Relaxed structures: P63/mmc Ti(0001) on R-3c GaF3(10-11)

6 cells of Ti(0001) on 2 of GaF3(10-11), with [1-100] along [1-10-1]; the film is strained by +4.9% and −4.8% in the plane and −0.5% along its normal. The learned potential PET-MAD placed the film on the substrate, for up to three pairs of terminations. DFT then relaxed up to 6 Å on each side of the interface, with the rest of the substrate held and the rest of the film rigid, and the same atoms of each slab alone.

The interface (60 F, 20 Ga and 30 Ti atoms), relaxed in r2SCAN+rVV10:
110
Lattice="2.4146 4.6111 0 -7.2437 4.6111 0 0 0 46.08" pbc="T T F"
F -6.518 5.221 6.769
Ga -6.765 5.318 8.472
F 1.21 4.603 8.801
F -0.13 2.316 9.189
F -5.05 5.684 9.26
F -3.628 8.217 9.312
F -1.46 4.764 9.477
Ga -0.014 4.04 10.154
Ga -4.77 4.268 10.465
F -3.421 3.079 10.705
F 1.513 3.172 10.919
F 0.549 5.571 11.251
F -4.062 5.66 11.49
F -0.924 3.378 11.716
F -3.336 8.213 11.914
Ga -2.404 2.425 12.282
Ga -4.843 7.14 12.393
F -6.355 6.064 12.802
F -1.547 6.142 12.81
F -3.001 3.947 13.27
F 1.722 3.971 13.377
F -1.536 1.827 13.878
F -3.95 6.438 13.878
Ga 0 0.818 14.331
Ga -2.415 5.429 14.331
F -5.708 4.42 14.785
F -0.879 4.42 14.785
F 0.657 2.287 15.328
F -1.757 6.898 15.328
F -3.293 4.765 15.871
F 1.536 4.765 15.871
Ga -4.829 3.756 16.325
Ga 0 3.756 16.325
F -1.536 2.747 16.779
F -3.95 7.358 16.779
F -5.487 5.225 17.321
F -0.657 5.225 17.321
F -3.95 3.091 17.864
F 0.879 3.091 17.864
Ga -2.415 2.082 18.318
Ga -4.829 6.694 18.318
F -0.879 1.074 18.772
F -3.293 5.685 18.772
F -1.757 3.551 19.314
F -4.172 8.162 19.314
F -5.708 6.029 19.857
F -0.879 6.029 19.857
Ga 0 0.409 20.311
Ga -2.415 5.02 20.311
F -3.95 4.011 20.765
F 0.879 4.011 20.765
F -0.657 1.878 21.308
F -3.072 6.489 21.308
F -6.365 4.356 21.851
F -1.536 4.356 21.851
Ga -4.829 3.347 22.304
Ga 0 3.347 22.304
F -5.706 6.943 22.664
F -3.353 2.297 22.911
F -4.169 4.816 23.326
F 0.601 4.796 23.363
F -0.841 2.641 23.826
F -3.342 7.322 23.818
Ga -4.899 6.326 24.226
Ga -2.346 1.652 24.405
F -6.296 5.216 24.771
F 1.616 3.152 25.202
F -1.41 5.347 25.241
F -2.845 3.231 25.301
F -3.949 5.954 25.828
F -1.364 1.09 25.923
Ga -4.758 9.075 26.338
Ga -2.735 4.715 26.404
F -3.995 3.831 27.399
F -2.216 5.456 28.02
F -4.944 5.824 28.488
Ga -3.942 8.24 28.569
F -2.522 2.868 29.01
F -0.244 1.816 29.119
F -0.101 4.66 29.084
Ti -3.716 4.497 29.469
Ti -1.308 6.132 30.073
Ti -5.75 6.426 30.227
Ti -1.066 3.258 30.419
Ti 1.472 4.799 30.375
Ti -3.428 7.856 30.884
Ti -3.118 3.082 32.491
Ti -2.827 5.948 32.534
Ti -0.467 1.6 32.631
Ti -0.429 4.846 32.591
Ti -5.287 4.989 32.661
Ti -5.455 7.842 32.668
Ti -1.094 3.176 34.89
Ti -3.508 4.713 34.89
Ti 1.321 4.713 34.89
Ti -5.923 6.25 34.89
Ti -1.094 6.25 34.89
Ti -3.508 7.787 34.89
Ti -0.436 1.64 37.23
Ti -2.851 3.177 37.23
Ti -5.265 4.714 37.23
Ti -0.436 4.714 37.23
Ti -2.851 6.251 37.23
Ti -5.265 7.788 37.23
Ti -1.114 3.179 39.393
Ti -3.529 4.716 39.393
Ti 1.301 4.716 39.393
Ti -5.943 6.253 39.393
Ti -1.114 6.253 39.393
Ti -3.529 7.79 39.393

The slab of R-3c GaF3(10-11) alone (60 F and 20 Ga atoms), relaxed in r2SCAN+rVV10:
80
Lattice="2.4146 4.6111 0 -7.2437 4.6111 0 0 0 38.4" pbc="T T F"
F -6.518 5.221 7.657
Ga -6.765 5.318 9.361
F 1.21 4.603 9.689
F -0.13 2.316 10.078
F -5.05 5.684 10.149
F -3.628 8.217 10.201
F -1.46 4.764 10.365
Ga -0.014 4.04 11.043
Ga -4.77 4.268 11.353
F -3.421 3.079 11.593
F 1.513 3.172 11.808
F 0.549 5.571 12.14
F -4.062 5.66 12.378
F -0.924 3.378 12.605
F -3.336 8.213 12.803
Ga -2.404 2.425 13.17
Ga -4.843 7.14 13.282
F -6.355 6.064 13.69
F -1.547 6.142 13.699
F -3.001 3.947 14.158
F 1.722 3.971 14.265
F -1.536 1.827 14.766
F -3.95 6.438 14.766
Ga 0 0.818 15.22
Ga -2.415 5.429 15.22
F -5.708 4.42 15.674
F -0.879 4.42 15.674
F 0.657 2.287 16.217
F -1.757 6.898 16.217
F -3.293 4.765 16.759
F 1.536 4.765 16.759
Ga -4.829 3.756 17.213
Ga 0 3.756 17.213
F -1.536 2.747 17.667
F -3.95 7.358 17.667
F -5.487 5.225 18.21
F -0.657 5.225 18.21
F -3.95 3.091 18.753
F 0.879 3.091 18.753
Ga -2.415 2.082 19.206
Ga -4.829 6.694 19.206
F -0.879 1.074 19.66
F -3.293 5.685 19.66
F -1.757 3.551 20.203
F -4.172 8.162 20.203
F -5.708 6.029 20.746
F -0.879 6.029 20.746
Ga 0 0.409 21.2
Ga -2.415 5.02 21.2
F -3.95 4.011 21.654
F 0.879 4.011 21.654
F -0.657 1.878 22.196
F -3.072 6.489 22.196
F -6.365 4.356 22.739
F -1.536 4.356 22.739
Ga -4.829 3.347 23.193
Ga 0 3.347 23.193
F -5.72 6.923 23.6
F -3.31 2.367 23.72
F -4.155 4.817 24.136
F 0.584 4.832 24.243
F -0.86 2.652 24.727
F -3.33 7.313 24.715
Ga -4.841 6.244 25.12
Ga -2.409 1.74 25.275
F -6.345 5.162 25.606
F -1.496 5.415 25.802
F -5.61 7.725 26.026
F -2.928 3.209 26.309
F -3.943 5.601 26.603
F -1.41 1.057 26.836
Ga -4.894 9.092 27.062
Ga -2.397 4.765 27.382
F -0.944 4.03 28.034
F -6 5.146 28.205
F -2.238 6.504 28.281
F -4.601 7.675 28.263
F -3.613 4.222 28.753
Ga -5.284 3.476 29.033
F -3.156 8.058 30.723

The strained slab of P63/mmc Ti(0001) alone (30 Ti atoms), relaxed in r2SCAN+rVV10:
30
Lattice="2.4146 4.6111 0 -7.2437 4.6111 0 0 0 22.4" pbc="T T F"
Ti -1.158 3.245 6.734
Ti -3.573 4.782 6.728
Ti 1.254 4.785 6.728
Ti -5.988 6.32 6.73
Ti -1.161 6.324 6.73
Ti -3.576 7.857 6.731
Ti -0.534 1.711 8.867
Ti -2.951 3.253 8.867
Ti -5.363 4.787 8.865
Ti -0.534 4.791 8.865
Ti -2.951 6.324 8.866
Ti -5.367 7.864 8.865
Ti -1.133 3.262 11.202
Ti -3.548 4.798 11.202
Ti 1.281 4.798 11.202
Ti -5.962 6.335 11.202
Ti -1.133 6.335 11.202
Ti -3.548 7.873 11.202
Ti -0.476 1.726 13.542
Ti -2.89 3.263 13.542
Ti -5.305 4.8 13.542
Ti -0.476 4.8 13.542
Ti -2.89 6.337 13.542
Ti -5.305 7.874 13.542
Ti -1.154 3.264 15.705
Ti -3.568 4.801 15.705
Ti 1.261 4.801 15.705
Ti -5.983 6.338 15.705
Ti -1.154 6.338 15.705
Ti -3.568 7.875 15.705

The interface (60 F, 20 Ga and 30 Ti atoms), relaxed in r2SCAN+rVV10:
110
Lattice="2.4146 4.6111 0 -7.2437 4.6111 0 0 0 44.8" pbc="T T F"
F 0.557 1.315 6.5
Ga -0.073 1.163 8.082
F -4.769 3.882 8.133
F 0.905 4.684 8.225
F -0.71 2.729 8.736
F -1.553 5.184 9.345
F -6.375 5.256 9.535
Ga -4.731 4.183 9.838
Ga -0.149 4.237 9.821
F -3.261 3.159 10.286
F 1.447 3.191 10.285
F -4.144 5.695 10.719
F 0.686 5.653 10.799
F -3.297 8.045 11.232
F -0.868 3.466 11.395
Ga -2.409 2.484 11.813
Ga -4.859 7.112 11.786
F -6.335 6.051 12.255
F -1.531 6.1 12.264
F -3.074 3.972 12.79
F 1.781 3.962 12.789
F -1.536 1.827 13.336
F -3.95 6.438 13.336
Ga 0 0.818 13.79
Ga -2.415 5.429 13.79
F -5.708 4.42 14.244
F -0.879 4.42 14.244
F 0.657 2.287 14.787
F -1.757 6.898 14.787
F -3.293 4.765 15.33
F 1.536 4.765 15.33
Ga -4.829 3.756 15.784
Ga 0 3.756 15.784
F -1.536 2.747 16.238
F -3.95 7.358 16.238
F -5.487 5.225 16.78
F -0.657 5.225 16.78
F -3.95 3.091 17.323
F 0.879 3.091 17.323
Ga -2.415 2.082 17.777
Ga -4.829 6.694 17.777
F -0.879 1.074 18.231
F -3.293 5.685 18.231
F -1.757 3.551 18.773
F -4.172 8.162 18.773
F -5.708 6.029 19.316
F -0.879 6.029 19.316
Ga 0 0.409 19.77
Ga -2.415 5.02 19.77
F -3.95 4.011 20.224
F 0.879 4.011 20.224
F -0.657 1.878 20.767
F -3.072 6.489 20.767
F -6.365 4.356 21.309
F -1.536 4.356 21.309
Ga -4.829 3.347 21.763
Ga 0 3.347 21.763
F -5.708 6.951 22.238
F -3.32 2.331 22.275
F -4.178 4.801 22.766
F 0.697 4.795 22.776
F -0.86 2.645 23.284
F -3.33 7.319 23.31
Ga -2.391 1.657 23.763
Ga -4.834 6.265 23.752
F -1.389 5.117 24.233
F -6.41 5.312 24.239
F -2.887 3.16 24.824
F -5.617 7.653 24.874
F -3.922 5.615 25.25
F -1.479 1.071 25.358
Ga 2.354 4.531 25.691
Ga -2.354 4.633 25.824
F -5.744 3.689 26.095
F -1.685 6.265 26.355
F -1.123 3.906 27.245
F -3.511 4.213 27.312
F 1.794 4.623 27.53
Ga -2.733 7.205 27.687
F -5.836 6.367 27.973
Ti -2.565 3.316 29.04
Ti -0.368 5.021 29.052
Ti -0.19 1.683 29.238
Ti -4.966 7.862 29.219
Ti -4.725 5.006 29.277
Ti -2.52 6.596 29.941
Ti 0.456 3.449 31.299
Ti -2.06 1.767 31.418
Ti -6.72 4.813 31.416
Ti -1.862 4.709 31.57
Ti -4.512 6.53 31.642
Ti -4.26 3.622 31.679
Ti -0.113 1.805 33.834
Ti -2.528 3.342 33.834
Ti -4.942 4.879 33.834
Ti -0.113 4.879 33.834
Ti -2.528 6.416 33.834
Ti -4.942 7.953 33.834
Ti -1.87 1.806 36.174
Ti -4.285 3.343 36.174
Ti 0.544 3.343 36.174
Ti -6.7 4.88 36.174
Ti -1.871 4.88 36.174
Ti -4.285 6.417 36.174
Ti -0.134 1.808 38.337
Ti -2.548 3.345 38.337
Ti -4.963 4.882 38.337
Ti -0.134 4.882 38.337
Ti -2.548 6.419 38.337
Ti -4.963 7.956 38.337

The interface (60 F, 20 Ga and 30 Ti atoms), relaxed in r2SCAN+rVV10:
110
Lattice="2.4146 4.6111 0 -7.2437 4.6111 0 0 0 44.8" pbc="T T F"
F 0.577 1.336 6.514
Ga -0.072 1.169 8.081
F -4.763 3.894 8.124
F 0.918 4.688 8.22
F -0.718 2.734 8.737
F -1.549 5.197 9.347
F -6.376 5.26 9.536
Ga -4.727 4.195 9.833
Ga -0.146 4.242 9.813
F -3.267 3.163 10.286
F 1.448 3.202 10.282
F -4.145 5.708 10.711
F 0.689 5.649 10.796
F -3.293 8.05 11.223
F -0.871 3.473 11.379
Ga -2.409 2.486 11.804
Ga -4.856 7.12 11.779
F -6.334 6.062 12.248
F -1.524 6.102 12.261
F -3.083 3.969 12.785
F 1.774 3.966 12.781
F -1.536 1.827 13.325
F -3.95 6.438 13.325
Ga 0 0.818 13.779
Ga -2.415 5.429 13.779
F -5.708 4.42 14.233
F -0.879 4.42 14.233
F 0.657 2.287 14.776
F -1.757 6.898 14.776
F -3.293 4.765 15.318
F 1.536 4.765 15.318
Ga -4.829 3.756 15.772
Ga 0 3.756 15.772
F -1.536 2.747 16.226
F -3.95 7.358 16.226
F -5.487 5.225 16.769
F -0.657 5.225 16.769
F -3.95 3.091 17.312
F 0.879 3.091 17.312
Ga -2.415 2.082 17.765
Ga -4.829 6.694 17.765
F -0.879 1.074 18.219
F -3.293 5.685 18.219
F -1.757 3.551 18.762
F -4.172 8.162 18.762
F -5.708 6.029 19.305
F -0.879 6.029 19.305
Ga 0 0.409 19.759
Ga -2.415 5.02 19.759
F -3.95 4.011 20.213
F 0.879 4.011 20.213
F -0.657 1.878 20.755
F -3.072 6.489 20.755
F -6.365 4.356 21.298
F -1.536 4.356 21.298
Ga -4.829 3.347 21.752
Ga 0 3.347 21.752
F -5.707 6.953 22.226
F -3.322 2.329 22.264
F -4.179 4.801 22.755
F 0.697 4.794 22.765
F -0.861 2.645 23.273
F -3.33 7.318 23.298
Ga -4.835 6.265 23.74
Ga -2.392 1.656 23.752
F -1.391 5.116 24.22
F -6.41 5.312 24.227
F -2.89 3.158 24.812
F -5.619 7.654 24.861
F -3.923 5.615 25.238
F -1.479 1.073 25.347
Ga 2.352 4.531 25.678
Ga -2.357 4.631 25.811
F -5.745 3.689 26.082
F -1.687 6.263 26.343
F -1.128 3.905 27.233
F -3.513 4.211 27.3
F 1.79 4.62 27.517
Ga -2.739 7.203 27.674
F -5.843 6.365 27.96
Ti -2.571 3.314 29.028
Ti -0.374 5.018 29.04
Ti -0.196 1.681 29.225
Ti -4.972 7.86 29.206
Ti -4.731 5.004 29.264
Ti -2.526 6.594 29.928
Ti 0.449 3.446 31.286
Ti -2.067 1.765 31.405
Ti -6.727 4.811 31.404
Ti -1.87 4.707 31.557
Ti -4.519 6.528 31.628
Ti -4.268 3.619 31.666
Ti -0.121 1.802 33.821
Ti -2.535 3.339 33.821
Ti -4.95 4.877 33.821
Ti -0.121 4.877 33.821
Ti -2.535 6.414 33.821
Ti -4.95 7.951 33.821
Ti -1.878 1.804 36.161
Ti -4.293 3.341 36.161
Ti 0.536 3.341 36.161
Ti -6.707 4.878 36.161
Ti -1.878 4.878 36.161
Ti -4.293 6.415 36.161
Ti -0.141 1.805 38.324
Ti -2.556 3.342 38.324
Ti -4.971 4.879 38.324
Ti -0.141 4.879 38.324
Ti -2.556 6.416 38.324
Ti -4.971 7.953 38.324
